Relaxed structures from a DFT study of the C54 TiSi2(001) / 7 atomic planes of N-terminated rock-salt TaN(111) / C54 TiSi2(001) junction

They can include metastable forms and reference structures, such as a clean host or a free molecule. Learned potentials proposed many of the starting structures, and made any amorphous part.

One of the parted halves (30 Si and 15 Ti atoms), relaxed in r2SCAN with the first 18 atoms held:
45
Lattice="8.2271 0 0 -4.1135 7.1532 0 0 0 42" pbc="T T F"
Si 0.421 0.765 32.171
Ti 3.198 0.765 32.171
Si 5.976 0.765 32.171
Ti -0.915 3.149 32.171
Si 1.862 3.149 32.171
Si 4.535 3.149 32.171
Si -2.252 5.534 32.171
Si 0.421 5.534 32.171
Ti 3.199 5.534 32.171
Si -0.195 1.957 34.303
Si 2.478 1.957 34.303
Ti 5.255 1.957 34.303
Si -1.635 4.342 34.303
Ti 1.142 4.342 34.303
Si 3.919 4.342 34.303
Ti -2.972 6.726 34.303
Si -0.195 6.726 34.303
Si 2.478 6.726 34.303
Si 2.435 1.884 25.767
Si -0.158 2.028 25.766
Ti 5.253 1.958 25.772
Si -1.679 4.259 25.771
Ti 1.14 4.343 25.775
Si 3.955 4.419 25.769
Ti -2.972 6.726 25.774
Si 2.441 6.654 25.767
Si -0.152 6.808 25.771
Si 1.861 0.765 27.906
Si 4.535 0.769 27.908
Ti 7.311 0.765 27.867
Si 0.42 3.15 27.905
Si 5.973 3.147 27.908
Ti 3.196 3.15 27.865
Ti -0.916 5.534 27.863
Si 1.86 5.534 27.906
Si 4.535 5.535 27.907
Si 6.582 1.949 30.031
Ti 1.141 1.957 30.036
Si 3.926 1.967 30.031
Si 2.468 4.334 30.03
Ti 5.254 4.342 30.036
Si -0.186 4.351 30.029
Si -1.644 6.717 30.029
Ti 1.141 6.727 30.036
Si 3.928 6.734 30.031
